Relaxed structures: Cr3Mo on amorphous Al2O3

The learned potential PET-MAD made the oxide and the electrode by melting and quenching. DFT then relaxed the atoms toward forces of 0.1 eV/Å.

A periodic stack of oxide and electrode (Al58Cr71Mo23O87), relaxed in r2SCAN:
239
Lattice="10.5 0 0 0 10.5 0 0 0 26.4394" pbc="T T T"
O 7.439 8.57 0.014
Al 2.053 2.614 0.173
Al 9.795 3.556 0.435
O 6.826 5.743 0.647
O 1.824 6.245 0.602
Al 0.176 6.637 0.685
O 0.974 3.556 1.197
O 4.054 4.916 1.197
O 6.128 3.126 1.316
O 9.69 5.26 1.271
O 8.88 2.133 1.359
O 2.742 9.682 1.381
O 6.461 0.339 1.507
Al 9.815 0.597 1.583
Al 4.702 10.306 1.558
Al 7.174 9.169 1.713
O 3.087 2.379 1.871
O 0.249 8.016 1.874
Al 7.208 1.854 1.954
Al 2.733 5.797 1.979
O 5.398 8.709 2.004
Al 4.543 3.439 2.096
O 0.817 1.171 2.191
O 8.812 9.819 2.334
Al 6.964 6.054 2.359
Al 1.822 8.603 2.438
O 7.756 7.619 2.534
O 3.014 7.363 2.81
Al 1.45 3.136 2.873
Al 2.371 0.76 2.997
Al 9.495 4.939 3.001
O 7.767 4.665 3.145
Al 9.362 8.154 3.066
O 4.158 0.369 3.223
Al 4.653 7.817 3.322
O 2.257 4.79 3.393
O 5.535 6.304 3.362
O 7.205 1.91 3.707
O 10.347 3.579 3.676
O 5.141 3.696 3.747
O 9.803 6.447 3.72
O 1.585 9.748 3.763
O 1.975 2.046 4.223
Al 7.022 3.563 4.379
Al 5.056 5.18 4.694
O 9.809 8.624 4.749
O 9.55 0.848 4.78
O 4.7 8.703 4.841
Al 4.659 0.007 4.926
Al 0.278 10.055 4.977
Al 9.992 2.557 5.061
Al 2.322 5.326 5.19
Al 7.794 1.124 5.338
O 3.845 6.259 5.332
Al 10.073 6.966 5.386
O 6.229 0.331 5.634
O 8.335 2.979 5.582
O 6.488 4.779 5.581
O 1.126 6.379 5.802
O 3.426 0.73 5.974
Al 2.386 2.258 5.975
O 2.967 3.925 6.043
Al 4.492 7.637 6.315
O 0.601 2.642 6.384
O 8.783 6.336 6.361
O 1.034 10.319 6.49
Al 7.233 5.657 6.979
O 5.939 6.946 7.008
O 3.478 8.636 7.283
Al 2.62 10.191 7.32
Cr 6.394 0.753 7.604
Mo 7.738 2.71 7.808
Mo 0.025 1.014 7.997
Cr 0.1 3.751 8.091
Cr 9.599 6.453 8.09
Mo 2.812 4.413 8.308
Cr 1.156 7.001 8.484
Cr 8.263 0.158 8.627
Cr 5.208 2.269 8.919
Mo 5.654 6.287 9.045
Cr 7.855 8.095 9.138
Cr 10.096 8.979 9.139
Cr 3.441 1.054 9.34
Cr 1.357 2.469 9.348
Cr 3.716 8.62 9.336
Cr 8.411 5.272 9.501
Cr 6.457 3.982 9.564
Cr 9.245 2.998 9.737
Cr 0.918 5.129 9.73
Cr 1.638 10.202 9.844
Cr 5.756 10.445 9.885
Cr 3.511 6.144 9.95
Cr 7.373 1.503 10.183
Cr 3.348 3.67 10.374
Cr 1.868 7.998 10.444
Cr 10.032 0.904 10.459
Cr 5.629 7.833 10.649
Mo 9.827 7.177 10.707
Mo 8.056 9.465 11.083
Cr 4.997 2.26 11.286
Cr 7.387 6.402 11.331
Cr 3.991 9.901 11.379
Mo 2.346 1.367 11.651
Mo 0.635 3.204 11.743
Cr 2.179 5.508 11.827
Cr 10.432 9.489 11.809
Mo 7.478 3.496 11.894
Mo 5.18 5.073 11.861
Cr 9.709 5.193 12.13
Cr 3.688 7.448 12.162
Cr 6.451 0.95 12.443
Cr 8.952 1.48 12.358
Cr 0.735 7.218 12.71
Mo 6.073 9.068 12.749
Cr 2.103 9.292 12.672
Cr 3.238 3.432 12.852
Cr 0.387 0.751 13.209
Mo 8.54 7.704 13.304
Cr 4.099 0.667 13.383
Cr 7.776 5.09 13.646
Cr 5.939 6.785 13.66
Cr 5.357 2.869 13.78
Cr 9.753 3.411 13.83
Cr 1.397 4.827 13.839
Cr 3.722 5.843 13.917
Cr 8.308 10.337 13.956
Cr 4.12 8.687 14.218
Cr 1.74 2.322 14.252
Cr 7.588 2.43 14.31
Cr 2.051 7.441 14.465
Mo 10.494 8.986 14.581
Cr 10.132 5.923 14.745
Cr 6.205 0.408 14.92
Cr 5.942 4.659 15.047
Mo 2.026 10.401 15.105
Cr 6.478 8.538 15.333
Cr 10.022 1.375 15.357
Mo 3.373 3.907 15.624
Mo 4.03 1.365 15.739
Cr 0.561 3.825 15.8
Mo 7.851 6.55 15.834
Cr 8.46 3.936 15.915
Cr 4.646 6.726 16.031
Cr 2.03 5.828 16.274
Cr 5.874 2.916 16.484
Cr 4.443 9.314 16.547
Mo 8.355 9.348 16.462
Mo 8.113 1.551 16.647
Cr 2.278 8.407 16.611
Cr 10.478 7.577 16.713
Cr 1.653 1.917 16.888
Mo 0.211 10.231 17.14
Mo 6.024 0.158 17.434
Cr 9.928 5.315 17.368
Cr 4.34 4.875 17.64
Cr 5.97 7.644 17.593
Mo 6.675 5.153 17.652
Cr 2.93 0.251 17.812
Mo 10.139 2.852 17.947
Cr 1.804 4.342 17.859
Cr 3.814 2.383 17.996
Cr 3.337 7.334 18.093
Cr 8.959 7.391 18.084
Cr 1.282 6.814 18.437
O 3.253 3.856 19.131
O 3.472 8.448 19.626
Al 1.734 1.724 19.693
Al 8.68 4.566 19.683
Al 4.895 9.535 19.735
O 6.997 5.143 19.79
O 6.715 10.344 19.807
O 0.443 3.02 19.912
O 6.056 7.83 19.92
O 9.078 8.002 20.019
O 8.372 2.766 20.136
Al 2.499 5.273 20.071
Al 7.528 8.79 20.223
Al 5.7 6.125 20.421
O 1.392 7.136 20.435
Al 7.154 1.464 20.531
O 0.518 0.725 20.721
O 4.029 5.752 20.829
Al 9.787 1.992 21.013
O 9.634 5.416 21.048
Al 10.223 7.118 21.013
Al 2.8 8.199 21.211
O 5.766 1.932 21.42
O 2.676 1.809 21.452
O 4.494 9.716 21.476
O 8.509 0.761 21.584
O 1.867 4.824 21.782
Al 1.587 0.567 22.077
Al 4.237 2.263 22.108
O 7.514 8.698 22.062
O 1.793 9.329 22.076
Al 0.188 4.538 22.177
O 6.157 6.046 22.286
O 10.148 2.919 22.519
Al 3.341 5.436 22.599
O 3.242 7.266 22.634
O 4.451 3.923 22.753
O 10.424 7.489 22.813
Al 8.269 10.128 22.892
Al 6.552 7.588 23.034
Al 5.13 10.145 23.012
O 7.466 3.442 23.307
Al 6.068 4.511 23.251
Al 0.822 8.991 23.528
O 6.731 0.222 23.556
O 0.777 0.342 23.635
O 4.23 1.125 23.607
O 9.913 5.067 23.766
O 5.223 8.512 23.795
Al 7.187 1.84 24.059
Al 9.257 3.384 24.129
Al 9.403 6.701 24.099
O 9.318 9.292 24.055
O 8.872 1.515 24.36
O 3.152 5.712 24.394
O 7.589 6.956 24.363
Al 3.655 7.534 24.375
O 2.287 8.781 24.849
O 5.722 4.824 25.004
Al 0.033 1.099 25.057
Al 4.49 1.783 25.255
O 6.151 2.307 25.366
O 0.182 2.877 25.408
O 3.491 3.197 25.717
O 9.919 7.383 25.703
O 8.419 3.884 25.767
Al 4.069 5.142 25.77
O 4.711 7.038 25.821
Al 9.029 8.979 25.756
O 1.733 1.013 25.923
Al 6.503 7.041 25.899
Al 2.651 10.052 26.076
Al 6.73 3.974 26.225
O 4.285 0.306 26.268
O 9.894 10.404 26.364

A periodic stack of oxide and electrode (Al58Cr71Mo23O87), relaxed in r2SCAN:
239
Lattice="10.5 0 0 0 10.5 0 0 0 27.2837" pbc="T T T"
O 6.483 3.88 0.249
Al 3.137 6.198 0.238
O 9.316 4.881 0.257
Al 0.622 0.806 0.432
O 6.702 6.356 0.408
O 3.183 4.485 0.523
O 4.3 1.734 0.64
Al 6.079 2.183 0.598
Al 2.972 2.88 0.906
O 2.017 10.183 0.869
Al 3.847 10.487 0.858
O 1.343 6.453 1.098
Al 5.973 7.926 1.149
Al 1.418 8.288 1.124
Al 7.719 5.072 1.177
O 10.063 8.585 1.357
Al 10.413 5.587 1.464
O 4.341 7.041 1.478
O 5.253 9.769 1.68
O 10.461 1.476 1.924
O 8.971 6.375 2.214
O 6.472 1.77 2.273
O 2.571 2.696 2.635
O 6.913 7.991 2.62
O 8.355 10.107 2.582
O 0.481 4.441 2.662
Al 8.743 8.304 2.71
Al 6.589 0.005 2.767
O 7.609 4.363 2.796
O 2.197 8.297 2.782
Al 0.794 2.729 2.876
Al 3.531 7.055 3.079
Al 9.518 0.767 3.438
O 2.928 5.457 3.531
Al 6.899 2.964 3.684
Al 8.368 5.773 3.849
Al 3.344 3.768 3.931
O 8.158 1.729 4.191
Al 1.265 8.667 4.241
O 0.187 1.974 4.297
O 5.002 3.195 4.288
Al 1.08 5.307 4.253
O 10.46 9.877 4.286
O 8.742 7.635 4.362
O 4.498 7.731 4.41
Al 6.336 7.993 4.379
O 6.215 9.904 4.354
O 6.706 6.168 4.559
O 9.79 5.149 4.785
O 1.117 7.002 4.842
O 1.85 3.814 5.042
O 7.393 3.699 5.424
O 2.208 9.223 5.626
Al 0.842 2.529 5.826
Al 3.709 8.264 5.929
Al 8.174 2.128 6.009
Al 6.702 5.225 6.041
Al 5.098 2.812 6.122
O 6.911 8.419 6.128
O 6.352 1.478 6.235
Al 8.532 7.733 6.154
Al 6.225 10.12 6.184
Al 10.404 10.141 6.161
O 3.554 1.976 6.407
O 8.926 0.538 6.474
O 1.177 0.89 6.468
O 4.488 9.75 6.451
O 9.851 3.169 6.647
Al 9.578 4.943 6.552
O 10.131 8.421 6.586
O 5.229 4.565 6.675
O 8.17 6.041 6.744
Al 1.142 7.295 6.743
Al 3.004 0.278 6.833
O 2.961 6.919 6.76
O 0.36 5.819 7.329
Cr 6.26 1.37 8.317
Cr 8.617 0.61 8.458
Cr 3.689 2.42 8.469
Mo 1.1 0.927 8.714
Mo 5.258 4.15 8.745
Cr 2.93 6.684 8.657
Cr 10.093 3.222 8.933
Cr 1.873 8.582 9.416
Cr 6.568 9.743 9.378
Cr 7.464 2.632 9.467
Mo 0.422 6.21 9.518
Cr 3.345 10.416 9.554
Cr 8.332 7.242 9.656
Cr 9.41 9.793 9.687
Mo 4.553 7.692 9.785
Cr 4.798 1.608 10.166
Cr 2.198 2.46 10.287
Cr 8.599 4.318 10.445
Cr 3.724 4.524 10.418
Cr 9.848 1.863 10.475
Mo 6.377 5.844 10.611
Cr 0.704 4.241 10.691
Cr 1.048 0.002 10.825
Cr 7.276 0.591 10.814
Cr 7.535 8.424 11.137
Cr 2.285 6.518 11.156
Cr 0.076 8.198 11.194
Cr 5.086 9.832 11.328
Mo 6.074 3.294 11.38
Cr 9.028 6.217 11.508
Cr 2.705 8.882 11.585
Cr 3.188 0.675 11.966
Mo 4.749 7.569 12.269
Mo 9.254 10.363 12.31
Mo 1.044 2.093 12.511
Cr 3.867 2.869 12.478
Mo 8.305 2.244 12.572
Cr 2.257 4.4 12.672
Cr 5.519 1.019 12.755
Cr 9.96 4.009 12.787
Cr 7.521 4.57 12.817
Cr 4.821 5.121 12.825
Cr 0.6 6.084 12.807
Cr 7.026 6.742 12.994
Cr 9.277 7.927 13.213
Cr 1.102 10.233 13.194
Cr 1.464 8.106 13.499
Mo 6.679 9.346 13.673
Cr 3.792 9.607 13.985
Cr 2.753 6.313 14.117
Cr 9.077 5.576 14.281
Mo 2.964 1.66 14.45
Mo 5.985 2.905 14.362
Cr 7.886 0.909 14.518
Cr 10.358 1.776 14.636
Cr 5.045 7.076 14.618
Cr 1.012 4.181 14.683
Cr 9.407 9.534 14.812
Cr 6.468 5.384 14.935
Cr 5.353 0.476 15.239
Cr 8.36 3.478 15.238
Mo 3.798 4.308 15.171
Mo 7.752 7.641 15.38
Mo 0.261 7.061 15.489
Mo 1.199 10.049 15.635
Cr 2.912 8.047 15.706
Cr 5.337 8.848 16.152
Cr 7.524 10.075 16.401
Cr 4.525 2.297 16.618
Cr 10.212 4.167 16.554
Cr 2.059 5.537 16.562
Cr 9.626 1.306 16.746
Cr 7.063 1.898 16.655
Mo 1.76 2.505 16.777
Cr 3.358 10.381 16.823
Cr 6.098 4.213 16.881
Cr 4.546 6.502 16.928
Mo 8.127 5.74 16.976
Cr 9.655 8.932 17.235
Cr 1.869 8.081 17.661
Cr 5.719 0.424 17.848
Cr 3.882 4.095 17.802
Cr 8.171 3.441 17.926
Cr 0.909 10.436 17.94
Mo 6.883 8.178 18.018
Mo 10.391 6.203 18.088
Cr 3.951 8.656 18.24
Cr 8.453 0.058 18.304
Cr 0.119 2.732 18.393
Mo 3.345 1.462 18.506
Cr 1.734 4.781 18.573
Mo 5.785 5.859 18.698
Cr 6.023 2.583 18.869
Cr 0.06 8.509 19.13
Al 10.424 0.788 20.155
O 6.889 7.47 20.236
O 3.938 8.711 20.19
O 0.34 2.517 20.366
O 2.279 5.223 20.367
O 6.268 2.957 20.711
O 0.728 9.695 20.739
Al 0.861 6.346 20.772
Al 5.274 7.816 20.86
Al 2.376 9.08 20.886
O 4.856 5.97 20.988
O 9.826 7.48 21.107
Al 6.139 4.686 21.168
O 9.37 0.447 21.547
Al 8.099 7.125 21.455
Al 3.436 4.851 21.655
O 1.984 7.526 21.711
Al 0.643 3.337 21.869
Al 9.785 9.222 21.86
O 7.036 0.74 22.192
O 2.434 3.341 22.159
O 0.378 5.131 22.198
O 7.438 5.554 22.158
O 5.56 8.878 22.242
Al 6.044 2.158 22.32
O 2.761 10.069 22.439
O 4.911 3.913 22.59
O 8.216 8.534 22.575
Al 8.654 1.54 22.844
O 4.622 1.26 23.036
O 10.111 2.555 23.02
Al 7.082 9.767 23.124
O 7.418 2.955 23.23
Al 4.455 9.859 23.205
Al 3.414 2.481 23.322
O 3.349 5.757 23.273
Al 2.526 7.274 23.341
O 0.175 9.447 23.364
Al 1.536 0.025 23.675
Al 7.579 4.623 23.706
Al 0.228 5.41 23.918
O 2.028 1.614 24.219
O 3.576 8.431 24.188
O 8.385 0.388 24.285
O 1.012 6.976 24.261
Al 4.419 4.943 24.428
O 9.055 5.16 24.538
O 5.891 9.824 24.466
O 6.219 4.968 24.826
Al 0.237 8.489 24.839
O 3.526 3.453 24.864
O 0.812 4.308 25.262
O 1.55 9.689 25.31
Al 1.906 2.921 25.44
Al 3.062 8.928 25.781
Al 8.483 1.115 25.86
O 9.548 8.036 25.931
O 9.108 2.644 26.034
Al 9.638 4.204 25.952
O 4.293 5.913 26.045
Al 6.079 10.013 26.169
O 4.332 9.87 26.541
Al 5.869 5.284 26.564
O 6.804 1.079 26.653
O 9.637 0.154 26.898
O 2.526 7.838 26.978
O 1.655 2.204 27.08
O 7.116 8.934 27.192
Al 8.982 9 27.208

A periodic stack of oxide and electrode (Al58Cr71Mo23O87), relaxed in r2SCAN:
239
Lattice="10.5 0 0 0 10.5 0 0 0 27.0249" pbc="T T T"
O 5.055 2.38 0.111
O 7.236 4.08 0.174
O 0.119 7.413 0.171
Al 6.261 8.621 0.25
O 6.339 10.347 0.285
Al 5.544 4.081 0.441
O 0.78 1.688 0.68
O 7.958 8.132 0.726
Al 1.013 3.462 0.846
Al 2.867 5.392 0.927
O 4.72 8.305 1.046
Al 6.139 1.292 1.133
O 0.876 9.614 1.272
Al 8.306 3.595 1.439
O 2.646 3.716 1.644
O 7.805 1.848 1.72
O 10.046 3.95 1.719
O 2.086 6.662 1.906
Al 0.697 7.869 1.914
Al 1.14 0.65 2.125
O 5.241 4.108 2.232
O 6.484 6.985 2.545
Al 8.099 7.79 2.531
O 5.13 1.477 2.626
O 9.692 6.947 2.597
Al 3.839 2.869 2.659
Al 4.89 7.807 2.683
O 2.683 1.122 2.796
O 7.989 4.711 2.773
Al 8.561 0.765 2.925
Al 6.34 5.265 3.03
O 7.993 9.562 3.061
O 10.306 0.839 3.232
Al 9.773 5.199 3.229
Al 4.089 0.354 3.508
O 4.113 6.44 3.479
Al 2.23 6.52 3.729
O 1.062 5.06 3.769
O 1.294 8.117 3.79
O 4.658 9.206 3.815
O 3.344 3.318 4.368
O 8.274 1.343 4.55
O 7.949 7.548 4.654
O 6.231 5.385 4.764
Al 1.657 3.831 4.94
Al 8.005 9.249 4.859
O 9.166 5.077 5.039
O 4.179 0.777 5.236
Al 10.127 1.008 5.158
O 0.255 2.728 5.239
Al 4.597 6.039 5.308
Al 0.661 8.857 5.311
O 9.604 9.69 5.331
O 2.809 6.234 5.415
Al 7.735 6.045 5.485
O 1.345 0.036 5.588
Al 5.006 9.377 5.672
Al 4.356 2.715 5.79
O 6.692 10.066 5.765
O 5.115 7.614 6.034
Al 7.378 1.249 6.058
O 6.138 2.535 6.152
Al 9.893 4.014 6.302
Al 2.74 0.533 6.533
O 4.624 4.487 6.469
O 1.137 4.654 6.486
O 0.706 7.582 6.539
O 2.959 2.283 6.808
O 9.045 1.389 6.906
Al 1.903 6.266 6.909
O 3.784 9.643 7.06
Al 6.282 4.085 7.25
O 7.301 5.702 7.178
Mo 4.564 7.474 8.095
Cr 8.348 2.623 8.344
Cr 8.527 4.825 8.576
Mo 3.942 5.084 8.556
Mo 0.081 7.259 8.586
Mo 10.448 1.141 8.665
Cr 2.561 2.443 8.653
Cr 2.507 9.125 8.741
Mo 0.637 4.406 8.779
Cr 6.521 6.526 8.982
Mo 4.877 10.326 9.016
Cr 6.955 8.832 9.368
Cr 2.226 7.004 9.683
Cr 8.66 0.076 9.796
Cr 2.331 0.576 9.787
Cr 0.353 9.264 9.752
Cr 6.645 1.29 9.898
Cr 4.218 2.416 9.916
Mo 6.153 3.89 9.906
Cr 8.77 7.493 10.02
Cr 4.526 8.388 10.348
Cr 8.941 2.772 10.408
Cr 0.677 2.743 10.493
Cr 2.691 4.376 10.495
Cr 10.411 5.46 10.636
Cr 4.82 6.019 10.645
Cr 7.792 5.167 10.893
Cr 0.231 0.446 11.341
Cr 6.509 9.879 11.332
Cr 6.664 7.325 11.476
Cr 0.525 7.883 11.571
Cr 2.39 9.351 11.556
Mo 4.45 0.604 11.691
Cr 2.379 1.763 11.939
Cr 6.536 2.427 11.941
Cr 2.676 6.364 11.857
Mo 8.797 9.182 11.908
Cr 8.353 1.226 12.119
Cr 4.159 3.705 12.22
Cr 1.318 4.064 12.353
Cr 8.842 6.525 12.37
Cr 9.142 3.99 12.535
Cr 4.601 8.586 12.592
Cr 10.418 2.034 13.137
Cr 6.642 4.887 13.076
Cr 0.398 5.984 13.245
Cr 4.751 6.429 13.334
Cr 0.744 10.346 13.405
Mo 6.416 0.116 13.762
Mo 2.194 8.03 13.843
Mo 7.19 7.975 13.806
Cr 5.313 2.297 13.988
Cr 2.44 5.263 13.962
Cr 9.973 7.992 13.966
Mo 3.384 0.1 14.166
Mo 2.349 2.552 14.237
Cr 8.136 2.625 14.172
Cr 4.503 4.467 14.617
Cr 8.854 10.202 14.63
Cr 8.711 5.486 14.671
Cr 0.067 4.083 14.79
Cr 4.779 8.59 14.81
Cr 6.597 3.881 15.444
Cr 10.056 1.421 15.522
Cr 6.246 6.461 15.484
Cr 3.632 6.568 15.508
Cr 0.524 9.371 15.72
Cr 0.855 6.612 15.799
Cr 7.237 1.358 16.009
Cr 4.478 2.494 16.132
Cr 8.81 7.705 16.073
Cr 6.861 9.171 16.134
Cr 2.501 4.26 16.194
Cr 4.909 0.193 16.293
Cr 2.241 1.268 16.452
Cr 8.721 3.464 16.551
Mo 2.719 8.938 16.585
Cr 0.504 3.196 16.921
Cr 8.831 10.012 16.979
Cr 4.915 5.067 17.117
Cr 7.254 5.413 17.2
Cr 9.688 5.596 17.238
Cr 4.964 7.869 17.276
Cr 2.833 6.468 17.609
Mo 0.323 7.853 17.68
Mo 0.568 0.413 17.762
Mo 6.229 2.526 17.794
Cr 6.508 10.301 18.018
Mo 3.586 0.522 18.116
Mo 3.364 3.361 18.072
Mo 7.561 7.574 18.079
Mo 8.821 1.809 18.176
Mo 1.129 5.072 18.406
Cr 5.172 6.694 18.822
Al 8.632 4.489 19.271
O 9.177 2.876 19.904
O 5.83 10.133 20.037
Al 2.586 6.612 20.299
O 4.202 7.536 20.277
O 1.074 7.693 20.349
O 1.525 5.099 20.438
O 6.319 2.594 20.738
O 8.329 5.531 20.739
Al 9.73 6.803 20.75
O 1.213 2.271 20.779
O 3.036 10.196 20.778
Al 4.598 9.164 20.852
O 0.178 10.467 20.86
Al 6.633 0.902 20.991
O 8.789 8.237 20.998
Al 1.454 9.284 20.983
Al 9.977 1.767 21.07
O 3.535 2.851 21.147
O 8.354 0.725 21.223
Al 2.561 1.309 21.447
Al 1.947 3.751 21.379
Al 5.124 3.495 21.55
Al 9.199 9.752 21.641
O 5.471 5.227 21.652
Al 7.225 5.515 22.136
O 2.877 6.54 22.151
O 10.32 6.324 22.392
O 4.801 8.606 22.525
O 5.868 0.549 22.584
Al 4.677 6.702 22.649
O 10.071 2.406 22.735
O 1.401 8.845 22.717
Al 1.368 7.075 22.947
O 1.982 1.039 23.083
O 2.096 3.876 23.132
O 6.566 6.83 23.125
O 5.098 3.225 23.387
O 8.202 4.669 23.371
O 9.605 10.021 23.37
Al 8.913 3.101 23.848
Al 0.899 10.245 23.841
Al 6.003 1.768 23.851
Al 5.292 9.708 23.902
Al 1.075 2.584 24.037
Al 9.782 5.657 24.04
Al 3.606 4.054 24.131
O 7.769 1.749 24.345
O 4.215 5.775 24.275
O 7.074 9.353 24.421
O 0.908 6.427 24.525
Al 7.2 7.55 24.568
Al 8.483 0.001 24.665
O 10.228 3.956 24.698
O 4.959 0.79 24.851
O 0.443 1.212 25.025
O 8.84 7.079 25.029
O 4.302 8.677 25.04
O 2.963 2.867 25.274
O 1.341 9.36 25.35
Al 4.444 6.809 25.78
Al 3.867 1.54 26.033
O 6.169 7.294 25.979
Al 2.943 9.088 26.071
O 9.36 9.919 26.119
Al 1.223 6.522 26.201
O 2.798 7.281 26.415
Al 0.715 0.199 26.515
Al 9.219 8.17 26.51
O 2.889 0.254 26.695
O 1.473 4.923 26.897
O 4.396 5.349 26.999

A periodic stack of oxide and electrode (Al58Cr71Mo23O87), relaxed in r2SCAN:
239
Lattice="10.5 0 0 0 10.5 0 0 0 27.5328" pbc="T T T"
Al 3.94 1.283 0.241
Al 1.694 8.236 0.188
O 4.793 2.834 0.329
O 8.168 9.576 0.312
Al 9.485 5.221 0.513
O 5.866 7.524 0.549
Al 2.197 5.563 0.606
O 5.211 10.429 0.649
O 8.798 3.539 0.691
O 10.124 0.886 0.783
Al 6.436 3.236 0.792
Al 4.593 8.793 0.825
O 7.244 1.677 0.979
O 0.584 4.906 1.145
O 8.41 6.361 1.109
Al 9.977 9.646 1.051
Al 6.892 10.463 1.099
Al 1.433 1.006 1.367
O 1.33 9.664 1.441
O 2.321 7.102 1.541
Al 9.001 1.97 1.558
Al 6.835 6.451 1.719
O 6.047 4.75 1.776
O 3.212 1.238 2.031
O 2.803 4.484 2.145
O 4.154 8.764 2.546
O 0.728 2.248 2.574
Al 1.157 4.007 2.623
O 9.592 8.89 2.574
Al 4.466 4.6 2.696
O 6.849 9.746 2.781
Al 3.143 7.39 3.046
O 8.588 1.445 3.107
O 4.478 6.228 3.395
O 7.074 7.146 3.369
Al 3.862 1.753 3.599
Al 8.195 8.615 3.681
Al 5.278 9.434 3.74
Al 0.374 8.746 3.832
O 4.739 3.333 3.894
O 5.206 0.66 4.042
Al 7.229 0.871 4.028
O 0.527 4.357 4.172
O 1.862 7.744 4.228
Al 0.696 1.66 4.322
O 0.485 10.364 4.537
O 2.435 2.215 4.612
Al 5.793 6.689 4.585
O 9.54 7.895 4.729
O 8.074 10.011 4.905
O 7.054 2.32 5.026
O 5.301 8.288 5.025
O 9.925 1.856 5.535
Al 5.761 3.448 5.561
O 6.251 5.258 5.554
O 2.942 5.397 5.586
Al 2.794 3.655 5.758
Al 0.109 4.605 5.829
Al 9.508 0.072 5.864
Al 2.052 6.848 5.856
Al 8.346 2.522 6.283
O 8.973 4.245 6.326
O 0.416 6.295 6.346
Al 9.641 7.528 6.433
O 4.28 3.102 6.553
O 1.272 3.541 6.695
Al 7.509 5.128 6.991
O 8.144 6.835 7.007
O 2.366 8.153 7.009
O 10.229 9.192 6.96
O 8.436 0.907 7.146
O 6.87 3.383 7.14
O 1.861 0.759 7.313
Al 1.427 9.585 7.646
Al 1.15 2.271 7.932
Cr 4.326 2.824 8.505
Cr 4.62 5.42 8.797
Cr 5.72 8.839 8.844
Cr 6.138 3.169 8.882
Mo 3.027 7.831 8.997
Mo 8.499 0.578 9.091
Mo 7.653 7.025 9.062
Cr 2.919 0.732 9.299
Mo 9.966 8.728 9.518
Cr 10.377 5.593 9.894
Cr 0.148 1.031 10.008
Cr 6.32 1.104 9.987
Mo 9.029 3.172 9.982
Cr 7.137 5.036 10.025
Mo 1.996 3.344 10.217
Cr 5.25 7.051 10.232
Cr 1.963 9.547 10.254
Cr 4.561 9.682 10.343
Cr 4.572 4.476 10.598
Cr 2.7 5.774 10.605
Mo 7.311 9.137 10.668
Cr 0.998 7.411 10.809
Cr 4.16 1.81 10.921
Cr 9.01 6.893 11.215
Cr 3.351 7.885 11.669
Cr 2.046 0.936 11.822
Cr 0.236 2.293 11.803
Mo 6.293 3.172 11.817
Mo 10.014 9.753 11.78
Cr 0.366 5.07 11.897
Mo 8.375 1.449 11.958
Cr 8.703 4.217 12.042
Cr 6.865 6.145 11.977
Cr 6.097 0.302 12.196
Cr 5.509 8.322 12.364
Cr 3.737 10.055 12.628
Mo 2.636 3.743 12.682
Cr 4.616 5.73 12.726
Cr 2.197 6.484 12.986
Cr 7.83 8.39 13.077
Cr 10.492 7.259 13.175
Cr 1.671 9.104 13.234
Cr 4.286 1.626 13.36
Cr 10.492 3.348 13.806
Cr 10.375 0.773 13.897
Cr 8.912 5.66 13.855
Cr 8.012 0.144 14.049
Cr 6.836 4.572 14.028
Cr 2.093 1.413 14.107
Cr 6.488 1.987 14.111
Cr 3.983 7.801 14.063
Cr 6.503 7.063 14.243
Cr 4.67 3.761 14.366
Cr 0.956 5.288 14.509
Cr 5.724 9.828 14.505
Mo 9.819 8.878 14.661
Cr 8.483 2.855 14.755
Cr 3.218 5.581 15.065
Cr 3.454 10.001 15.093
Cr 2.005 3.381 15.437
Mo 1.835 7.661 15.568
Cr 4.671 1.598 15.733
Cr 5.336 5.746 15.8
Cr 9.79 6.66 15.762
Cr 1.188 10.14 15.757
Cr 0.263 1.899 15.903
Mo 7.49 8.361 15.986
Cr 7.003 0.783 16.199
Cr 9.858 4.186 16.183
Cr 7.675 5.339 16.166
Cr 4.662 7.989 16.174
Cr 9.215 0.196 16.284
Cr 6.447 3.34 16.348
Cr 3.817 3.867 16.846
Cr 2.769 1.37 16.88
Mo 1.299 5.418 17.183
Cr 10.287 8.32 17.312
Cr 8.701 2.374 17.477
Cr 2.616 9.294 17.509
Mo 5.412 10.026 17.496
Mo 3.498 6.419 17.794
Mo 1.245 2.849 18.008
Cr 5.788 4.669 18.013
Cr 8.508 6.503 17.967
Mo 0.253 0.246 18.108
Mo 6.282 7.184 18.121
Cr 8.065 9.387 18.073
Mo 5.269 1.993 18.228
Cr 1.421 7.912 18.667
Mo 7.772 3.934 18.831
Cr 8.029 0.625 18.903
Cr 3.383 3.676 18.901
Cr 4.19 8.56 18.874
Mo 3.106 0.78 19.145
O 8.994 5.547 19.638
Al 0.022 4.5 19.663
O 3.484 5.249 19.956
Al 9.816 7.151 20.14
O 0.57 8.476 20.328
O 0.811 5.904 20.422
Al 4.965 6.246 20.405
O 8.878 0.532 20.731
Al 1.903 2.771 20.894
O 0.131 3.112 20.901
O 7.973 3.448 21.044
O 2.365 1.106 21.227
Al 9.171 2.198 21.342
Al 2.395 5.738 21.399
O 6.404 5.786 21.405
O 8.621 7.918 21.394
O 3.919 6.717 21.828
Al 1.336 8.54 21.877
Al 8.993 9.636 21.863
O 2.93 9.199 22.056
O 2.398 4.022 22.15
Al 7.221 4.458 22.3
Al 7.244 7.112 22.256
Al 3.426 0.406 22.464
O 1.486 6.904 22.56
O 0.075 9.441 22.758
Al 4.144 8.091 22.957
O 6.011 8.145 22.96
O 9.467 1.879 23.085
O 7.846 10.059 23.127
O 3.954 1.955 23.156
O 7.984 5.884 23.339
O 6.574 3.39 23.429
O 4.489 9.97 23.633
Al 2.962 3.513 23.85
O 10.312 4.765 24.015
Al 1.041 6.058 24.023
Al 6.255 9.72 23.983
Al 5.458 2.29 24.121
Al 10.341 3.001 24.214
Al 8.401 0.929 24.32
O 2.522 5.213 24.489
Al 0.231 9.194 24.52
O 6.596 0.978 24.632
O 1.542 2.474 24.572
O 10.391 7.361 24.631
O 3.463 7.804 24.621
Al 9.005 6.146 24.802
O 4.355 3.372 25.041
O 1.699 10.036 25.046
O 9.29 10.001 25.223
O 9.1 2.37 25.408
Al 3.862 9.426 25.446
O 5.721 8.958 25.6
Al 2.149 1.146 25.67
Al 3.316 6.297 25.702
O 5.189 6.027 25.768
O 7.929 7.399 25.763
O 3.86 0.685 25.968
Al 6.193 7.374 26.225
O 9.194 5.102 26.272
Al 8.371 3.552 26.425
Al 4.907 4.253 26.443
Al 8.836 8.767 26.441
O 6.688 3.864 26.663
O 1.799 6.713 26.693
O 3.482 5.022 27.114
O 3.339 8.796 27.144
O 10.423 8.536 27.229
O 2.093 1.591 27.372
